Relaxed crystal structures

NbSiSb (P4/nmm), relaxed in PBEsol:
{"group": "P4/nmm", "origin": 2, "cell": {"a": 3.628, "c": 8.155}, "sites": [["Nb", "2c", 0.25, 0.25, 0.2397], ["Si", "2a", 0.75, 0.25, 0], ["Sb", "2c", 0.25, 0.25, 0.6162]]}

BeGeSb2 (I-42d), relaxed in r2SCAN:
{"group": "I-42d", "cell": {"a": 5.868, "c": 11.789}, "sites": [["Be", "4a", 0, 0, 0], ["Ge", "4b", 0, 0, 0.5], ["Sb", "8d", 0.2203, 0.25, 0.125]]}
